Relaxed structures: Cmcm BaCu4S3(010) on P-6m2 GaSe(0001)

2 cells of BaCu4S3(010) on 6 of GaSe(0001), with [100] along [11-20]; the film is strained by −3.1% and −4.3% in the plane and +5.5% along its normal. The learned potential PET-MAD placed the film on the substrate, for up to three pairs of terminations. DFT then relaxed up to 6 Å on each side of the interface, with the rest of the substrate held and the rest of the film rigid, and the same atoms of each slab alone.

The interface (16 Ba, 64 Cu, 48 Ga, 48 S and 48 Se atoms), relaxed in r2SCAN+rVV10:
224
Lattice="3.7598 0 0 0 19.5365 0 0 0 76.8" pbc="T T F"
Se 3.759 0.003 8.027
Se 1.879 3.259 8.027
Se 3.759 6.515 8.027
Se 1.879 9.771 8.027
Se 3.759 13.027 8.027
Se 1.879 16.284 8.027
Ga 3.758 2.173 9.189
Ga 1.878 5.429 9.189
Ga 3.758 8.685 9.189
Ga 1.878 11.941 9.189
Ga 3.758 15.198 9.189
Ga 1.878 18.454 9.189
Ga 0.001 2.171 11.629
Ga 1.881 5.427 11.629
Ga 0.001 8.683 11.629
Ga 1.881 11.939 11.629
Ga 0.001 15.195 11.629
Ga 1.881 18.451 11.629
Se 0 0 12.79
Se 1.88 3.256 12.79
Se 0 6.512 12.79
Se 1.88 9.768 12.79
Se 0 13.024 12.79
Se 1.88 16.28 12.79
Se 1.88 1.085 16.057
Se 0 4.341 16.057
Se 1.88 7.597 16.057
Se 0 10.854 16.057
Se 1.88 14.11 16.057
Se 0 17.366 16.057
Ga 0 0 17.215
Ga 1.88 3.256 17.215
Ga 0 6.512 17.215
Ga 1.88 9.768 17.215
Ga 0 13.024 17.215
Ga 1.88 16.28 17.215
Ga 0 0 19.648
Ga 1.88 3.256 19.648
Ga 0 6.512 19.648
Ga 1.88 9.768 19.648
Ga 0 13.024 19.648
Ga 1.88 16.28 19.648
Se 1.88 1.085 20.806
Se 0 4.341 20.806
Se 1.88 7.597 20.806
Se 0 10.854 20.806
Se 1.88 14.11 20.806
Se 0 17.366 20.806
Se 0 0 24.073
Se 1.88 3.256 24.073
Se 0 6.512 24.073
Se 1.88 9.768 24.073
Se 0 13.024 24.073
Se 1.88 16.28 24.073
Ga 0 2.171 25.23
Ga 1.88 5.427 25.23
Ga 0 8.683 25.23
Ga 1.88 11.939 25.23
Ga 0 15.195 25.23
Ga 1.88 18.451 25.23
Ga 0 2.171 27.661
Ga 1.88 5.427 27.661
Ga 0 8.683 27.661
Ga 1.88 11.939 27.661
Ga 0 15.195 27.661
Ga 1.88 18.451 27.661
Se 0 0 28.819
Se 1.88 3.256 28.819
Se 0 6.512 28.819
Se 1.88 9.768 28.819
Se 0 13.024 28.819
Se 1.88 16.28 28.819
Se 1.88 1.085 32.085
Se 0 4.341 32.085
Se 1.88 7.597 32.085
Se 0 10.854 32.085
Se 1.88 14.11 32.085
Se 0 17.366 32.085
Ga 1.88 3.253 33.209
Ga 0 13.02 33.209
Ga 0 19.523 33.24
Ga 0 6.527 33.263
Ga 1.88 9.756 33.254
Ga 1.88 16.293 33.251
Ga 1.882 3.231 35.623
Ga 0.002 13.023 35.62
Ga 0.001 6.558 35.714
Ga 1.884 9.709 35.689
Ga 1.881 16.356 35.69
Ga 0.002 19.462 35.665
Se 1.882 1.069 36.788
Se 0.002 4.301 36.818
Se 0.004 10.886 36.836
Se 1.882 14.121 36.769
Se 1.881 7.589 36.921
Se 0.001 17.361 36.913
Ba 1.89 12.398 39.742
Ba 1.889 2.739 39.758
S 0.008 0.522 40.518
S 0.01 14.61 40.514
S 0.009 4.896 40.598
S 0.011 10.243 40.595
Cu 1.89 15.39 41.422
Cu 1.888 19.277 41.424
Cu 1.889 5.656 41.478
Cu 1.89 9.485 41.478
S 1.888 17.333 42.489
Cu 0.008 1.443 42.602
S 1.89 7.57 42.569
Cu 0.005 11.229 42.65
Cu 0.005 13.692 42.598
Cu 0.009 3.908 42.653
Cu 0.009 6.334 43.164
Cu 0.01 8.804 43.163
Cu 0.008 16.107 43.153
Cu 0.008 18.562 43.153
S 1.889 2.675 43.522
S 1.887 12.46 43.522
Cu 1.888 0.484 44.296
Cu 1.889 4.865 44.318
Cu 1.889 10.271 44.318
Cu 1.889 14.649 44.297
S 0.009 5.684 45.291
S 0.009 9.451 45.291
S 0.009 15.453 45.291
S 0.009 19.219 45.291
Ba 0.01 2.684 46.589
Ba 0.01 12.452 46.589
Ba 1.889 7.567 46.938
Ba 1.889 17.336 46.938
S 1.888 0.801 48.235
S 1.89 4.566 48.239
S 1.888 10.569 48.235
S 1.89 14.335 48.239
Cu 0.008 0.028 49.157
Cu 0.011 5.339 49.16
Cu 0.008 9.797 49.157
Cu 0.011 15.107 49.16
S 0.009 7.568 49.697
S 0.009 17.337 49.697
Cu 1.888 1.481 50.4
Cu 1.89 3.883 50.398
Cu 1.888 11.249 50.4
Cu 1.89 13.651 50.398
Cu 1.886 6.365 50.658
Cu 1.89 8.767 50.66
Cu 1.886 16.133 50.658
Cu 1.89 18.535 50.66
S 0.009 2.683 51.366
S 0.009 12.451 51.366
Cu 0.009 0.447 51.894
Cu 0.009 4.918 51.897
Cu 0.009 10.215 51.894
Cu 0.009 14.687 51.897
S 1.889 5.684 52.822
S 1.889 9.451 52.822
S 1.889 15.453 52.822
S 1.889 19.219 52.822
Ba 1.89 2.684 54.12
Ba 1.89 12.452 54.12
Ba 0.009 7.567 54.469
Ba 0.009 17.336 54.469
S 0.008 0.801 55.766
S 0.01 4.566 55.77
S 0.008 10.569 55.766
S 0.01 14.335 55.77
Cu 1.888 0.028 56.688
Cu 1.89 5.339 56.691
Cu 1.888 9.797 56.688
Cu 1.89 15.107 56.691
S 1.889 7.568 57.228
S 1.889 17.337 57.228
Cu 0.008 1.481 57.931
Cu 0.01 3.883 57.93
Cu 0.008 11.249 57.931
Cu 0.01 13.651 57.93
Cu 0.006 6.365 58.189
Cu 0.01 8.767 58.191
Cu 0.006 16.133 58.189
Cu 0.01 18.535 58.191
S 1.889 2.683 58.897
S 1.889 12.451 58.897
Cu 1.889 0.447 59.425
Cu 1.889 4.918 59.428
Cu 1.889 10.215 59.425
Cu 1.889 14.687 59.428
S 0.009 5.684 60.353
S 0.009 9.451 60.353
S 0.009 15.453 60.353
S 0.009 19.219 60.353
Ba 0.01 2.684 61.652
Ba 0.01 12.452 61.652
Ba 1.889 7.567 62
Ba 1.889 17.336 62
S 1.888 0.801 63.297
S 1.89 4.566 63.301
S 1.888 10.569 63.297
S 1.89 14.335 63.301
Cu 0.01 5.369 64.32
Cu 0.007 9.764 64.315
Cu 0.01 15.137 64.32
Cu 0.007 19.532 64.315
S 0.011 7.568 65.083
S 0.011 17.336 65.083
Cu 1.889 1.459 65.424
Cu 1.89 3.904 65.425
Cu 1.889 11.227 65.424
Cu 1.89 13.673 65.425
Cu 1.889 6.329 65.983
Cu 1.889 8.801 65.985
Cu 1.889 16.097 65.983
Cu 1.889 18.57 65.985
S 0.009 2.682 66.086
S 0.009 12.45 66.086
Cu 0.009 0.72 67.112
Cu 0.009 4.642 67.117
Cu 0.009 10.488 67.112
Cu 0.009 14.41 67.117
S 1.89 5.383 68.067
S 1.891 9.753 68.064
S 1.89 15.152 68.067
S 1.891 19.521 68.064
Ba 0.011 7.571 68.762
Ba 0.011 17.339 68.762

The strained slab of Cmcm BaCu4S3(010) alone (16 Ba, 64 Cu and 48 S atoms), relaxed in r2SCAN+rVV10:
128
Lattice="3.7598 0 0 0 19.5365 0 0 0 43.2" pbc="T T F"
Ba 1.892 2.68 7.223
Ba 1.894 12.448 7.22
S 0.012 0.462 7.825
S 0.013 4.897 7.829
S 0.013 10.23 7.825
S 0.014 14.664 7.827
Cu 1.893 5.641 8.763
Cu 1.893 9.486 8.761
Cu 1.894 15.409 8.762
Cu 1.892 19.253 8.76
Cu 0.015 1.432 9.912
Cu 0.008 3.925 9.915
S 1.894 7.564 9.856
Cu 0.014 11.201 9.912
Cu 0.011 13.694 9.914
S 1.893 17.332 9.856
Cu 0.014 6.335 10.464
Cu 0.014 8.792 10.465
Cu 0.014 16.103 10.464
Cu 0.013 18.56 10.465
S 1.892 2.679 10.77
S 1.893 12.448 10.77
Cu 1.892 0.488 11.591
Cu 1.893 4.872 11.591
Cu 1.893 10.256 11.591
Cu 1.893 14.64 11.591
S 0.013 5.681 12.594
S 0.012 9.447 12.593
S 0.013 15.449 12.594
S 0.012 19.215 12.593
Ba 0.014 2.68 13.892
Ba 0.014 12.448 13.892
Ba 1.892 7.564 14.24
Ba 1.892 17.332 14.24
S 1.892 0.797 15.537
S 1.894 4.563 15.541
S 1.892 10.566 15.537
S 1.894 14.331 15.541
Cu 0.011 0.025 16.46
Cu 0.014 5.336 16.462
Cu 0.011 9.793 16.46
Cu 0.014 15.104 16.462
S 0.012 7.565 17
S 0.012 17.333 17
Cu 1.891 1.478 17.703
Cu 1.894 3.88 17.701
Cu 1.891 11.246 17.703
Cu 1.894 13.648 17.701
Cu 1.89 6.362 17.96
Cu 1.894 8.764 17.962
Cu 1.89 16.13 17.96
Cu 1.894 18.532 17.962
S 0.013 2.679 18.668
S 0.013 12.448 18.668
Cu 0.013 0.443 19.197
Cu 0.013 4.915 19.199
Cu 0.013 10.211 19.197
Cu 0.013 14.683 19.199
S 1.893 5.681 20.125
S 1.892 9.447 20.125
S 1.893 15.449 20.125
S 1.892 19.215 20.125
Ba 1.894 2.68 21.423
Ba 1.894 12.448 21.423
Ba 0.012 7.564 21.771
Ba 0.012 17.332 21.771
S 0.012 0.797 23.068
S 0.014 4.563 23.073
S 0.012 10.566 23.068
S 0.014 14.331 23.073
Cu 1.891 0.025 23.991
Cu 1.894 5.336 23.994
Cu 1.891 9.793 23.991
Cu 1.894 15.104 23.994
S 1.892 7.565 24.531
S 1.892 17.333 24.531
Cu 0.012 1.478 25.234
Cu 0.014 3.88 25.232
Cu 0.012 11.246 25.234
Cu 0.014 13.648 25.232
Cu 0.01 6.362 25.491
Cu 0.014 8.764 25.494
Cu 0.01 16.13 25.491
Cu 0.014 18.532 25.494
S 1.893 2.679 26.199
S 1.893 12.448 26.199
Cu 1.893 0.443 26.728
Cu 1.892 4.915 26.73
Cu 1.893 10.211 26.728
Cu 1.892 14.683 26.73
S 0.013 5.681 27.656
S 0.012 9.447 27.656
S 0.013 15.449 27.656
S 0.012 19.215 27.656
Ba 0.014 2.68 28.954
Ba 0.014 12.448 28.954
Ba 1.892 7.564 29.302
Ba 1.892 17.332 29.302
S 1.892 0.797 30.599
S 1.894 4.563 30.604
S 1.892 10.566 30.599
S 1.894 14.331 30.604
Cu 0.013 5.365 31.622
Cu 0.011 9.76 31.617
Cu 0.013 15.134 31.622
Cu 0.011 19.529 31.617
S 0.015 7.564 32.385
S 0.015 17.332 32.385
Cu 1.892 1.455 32.726
Cu 1.894 3.901 32.728
Cu 1.892 11.223 32.726
Cu 1.894 13.669 32.728
Cu 1.893 6.326 33.285
Cu 1.893 8.798 33.287
Cu 1.893 16.094 33.285
Cu 1.893 18.566 33.287
S 0.013 2.679 33.389
S 0.013 12.447 33.389
Cu 0.013 0.717 34.414
Cu 0.012 4.638 34.419
Cu 0.013 10.485 34.414
Cu 0.012 14.406 34.419
S 1.894 5.38 35.369
S 1.894 9.749 35.367
S 1.894 15.148 35.369
S 1.894 19.517 35.367
Ba 0.014 7.567 36.064
Ba 0.014 17.336 36.064

The interface (16 Ba, 64 Cu, 48 Ga, 48 S and 48 Se atoms), relaxed in r2SCAN+rVV10:
224
Lattice="3.7598 0 0 0 19.5365 0 0 0 76.8" pbc="T T F"
Se 1.879 1.089 8.024
Se 3.759 4.345 8.024
Se 1.879 7.601 8.024
Se 3.759 10.857 8.024
Se 1.879 14.113 8.024
Se 3.759 17.369 8.024
Ga 3.757 0.003 9.186
Ga 1.877 3.259 9.186
Ga 3.757 6.515 9.186
Ga 1.877 9.771 9.186
Ga 3.757 13.027 9.186
Ga 1.877 16.283 9.186
Ga 0.001 0 11.627
Ga 1.881 3.256 11.627
Ga 0.001 6.512 11.627
Ga 1.881 9.768 11.627
Ga 0.001 13.024 11.627
Ga 1.881 16.28 11.627
Se 1.88 1.085 12.787
Se 0 4.341 12.787
Se 1.88 7.597 12.787
Se 0 10.854 12.787
Se 1.88 14.11 12.787
Se 0 17.366 12.787
Se 0 0 16.054
Se 1.88 3.256 16.054
Se 0 6.512 16.054
Se 1.88 9.768 16.054
Se 0 13.024 16.054
Se 1.88 16.28 16.054
Ga 0 2.171 17.212
Ga 1.88 5.427 17.212
Ga 0 8.683 17.212
Ga 1.88 11.939 17.212
Ga 0 15.195 17.212
Ga 1.88 18.451 17.212
Ga 0 2.171 19.643
Ga 1.88 5.427 19.643
Ga 0 8.683 19.643
Ga 1.88 11.939 19.643
Ga 0 15.195 19.643
Ga 1.88 18.451 19.643
Se 0 0 20.8
Se 1.88 3.256 20.8
Se 0 6.512 20.8
Se 1.88 9.768 20.8
Se 0 13.024 20.8
Se 1.88 16.28 20.8
Se 1.88 1.085 24.067
Se 0 4.341 24.067
Se 1.88 7.597 24.067
Se 0 10.854 24.067
Se 1.88 14.11 24.067
Se 0 17.366 24.067
Ga 0 0 25.225
Ga 1.88 3.256 25.225
Ga 0 6.512 25.225
Ga 1.88 9.768 25.225
Ga 0 13.024 25.225
Ga 1.88 16.28 25.225
Ga 0 0 27.657
Ga 1.88 3.256 27.657
Ga 0 6.512 27.657
Ga 1.88 9.768 27.657
Ga 0 13.024 27.657
Ga 1.88 16.28 27.657
Se 1.88 1.085 28.816
Se 0 4.341 28.816
Se 1.88 7.597 28.816
Se 0 10.854 28.816
Se 1.88 14.11 28.816
Se 0 17.366 28.816
Se 0 0 32.082
Se 1.88 3.256 32.082
Se 0 6.512 32.082
Se 1.88 9.768 32.082
Se 0 13.024 32.082
Se 1.88 16.28 32.082
Ga 0 2.158 33.237
Ga 1.88 5.423 33.204
Ga 0 15.19 33.204
Ga 1.88 18.463 33.245
Ga 0 8.696 33.257
Ga 1.88 11.928 33.25
Ga 1.882 5.399 35.619
Ga 0.002 15.19 35.615
Ga 0.002 2.103 35.664
Ga 0.001 8.735 35.708
Ga 1.883 11.887 35.688
Ga 1.881 18.53 35.684
Se 1.881 3.243 36.792
Se 0.002 6.477 36.81
Se 0.003 13.058 36.838
Se 1.881 16.294 36.759
Se 1.881 9.764 36.916
Se 0.001 19.534 36.907
Ba 1.897 4.979 39.748
Ba 1.897 14.639 39.756
S 0.017 2.767 40.523
S 0.017 16.854 40.518
S 0.017 7.136 40.593
S 0.017 12.485 40.605
Cu 1.897 1.986 41.428
Cu 1.897 17.635 41.427
Cu 1.897 7.893 41.48
Cu 1.897 11.725 41.484
S 1.897 0.042 42.492
Cu 0.01 3.688 42.605
Cu 0.019 6.152 42.65
S 1.897 9.809 42.571
Cu 0.025 15.937 42.602
Cu 0.023 13.474 42.658
Cu 0.017 1.272 43.155
Cu 0.017 8.576 43.167
Cu 0.017 11.046 43.167
Cu 0.017 18.353 43.157
S 1.896 4.92 43.524
S 1.901 14.704 43.527
Cu 1.897 2.729 44.3
Cu 1.898 7.109 44.32
Cu 1.897 12.513 44.322
Cu 1.898 16.895 44.299
S 0.017 1.926 45.294
S 0.018 7.928 45.294
S 0.017 11.694 45.294
S 0.018 17.696 45.294
Ba 0.019 4.927 46.592
Ba 0.019 14.695 46.592
Ba 1.897 0.042 46.941
Ba 1.897 9.811 46.941
S 1.897 3.044 48.238
S 1.899 6.81 48.242
S 1.897 12.812 48.238
S 1.899 16.578 48.242
Cu 0.017 2.272 49.16
Cu 0.019 7.582 49.163
Cu 0.017 12.04 49.16
Cu 0.019 17.351 49.163
S 0.017 0.043 49.7
S 0.017 9.812 49.7
Cu 1.897 3.724 50.403
Cu 1.899 6.126 50.401
Cu 1.897 13.492 50.403
Cu 1.899 15.894 50.401
Cu 1.899 1.242 50.663
Cu 1.895 8.608 50.661
Cu 1.899 11.01 50.663
Cu 1.895 18.377 50.661
S 0.018 4.926 51.369
S 0.018 14.694 51.369
Cu 0.018 2.69 51.897
Cu 0.018 7.162 51.9
Cu 0.018 12.458 51.897
Cu 0.018 16.93 51.9
S 1.897 1.926 52.825
S 1.898 7.928 52.825
S 1.897 11.694 52.825
S 1.898 17.696 52.825
Ba 1.899 4.927 54.123
Ba 1.899 14.695 54.123
Ba 0.017 0.042 54.472
Ba 0.017 9.811 54.472
S 0.017 3.044 55.769
S 0.019 6.81 55.773
S 0.017 12.812 55.769
S 0.019 16.578 55.773
Cu 1.896 2.272 56.691
Cu 1.899 7.582 56.694
Cu 1.896 12.04 56.691
Cu 1.899 17.351 56.694
S 1.897 0.043 57.231
S 1.897 9.812 57.231
Cu 0.017 3.724 57.934
Cu 0.019 6.126 57.932
Cu 0.017 13.492 57.934
Cu 0.019 15.894 57.932
Cu 0.019 1.242 58.194
Cu 0.015 8.608 58.192
Cu 0.019 11.01 58.194
Cu 0.015 18.377 58.192
S 1.898 4.926 58.9
S 1.898 14.694 58.9
Cu 1.898 2.69 59.428
Cu 1.897 7.162 59.431
Cu 1.898 12.458 59.428
Cu 1.897 16.93 59.431
S 0.017 1.926 60.356
S 0.018 7.928 60.356
S 0.017 11.694 60.356
S 0.018 17.696 60.356
Ba 0.019 4.927 61.654
Ba 0.019 14.695 61.654
Ba 1.897 0.042 62.003
Ba 1.897 9.811 62.003
S 1.897 3.044 63.3
S 1.899 6.81 63.304
S 1.897 12.812 63.3
S 1.899 16.578 63.304
Cu 0.016 2.239 64.317
Cu 0.018 7.612 64.323
Cu 0.016 12.007 64.317
Cu 0.018 17.38 64.323
S 0.02 0.043 65.086
S 0.02 9.811 65.086
Cu 1.897 3.702 65.426
Cu 1.899 6.148 65.428
Cu 1.897 13.47 65.426
Cu 1.899 15.916 65.428
Cu 1.898 1.276 65.988
Cu 1.898 8.572 65.986
Cu 1.898 11.045 65.988
Cu 1.898 18.341 65.986
S 0.018 4.926 66.089
S 0.018 14.694 66.089
Cu 0.018 2.963 67.115
Cu 0.017 6.885 67.12
Cu 0.018 12.732 67.115
Cu 0.017 16.653 67.12
S 1.899 2.228 68.067
S 1.899 7.627 68.07
S 1.899 11.996 68.067
S 1.899 17.395 68.07
Ba 0.019 0.046 68.764
Ba 0.019 9.814 68.764
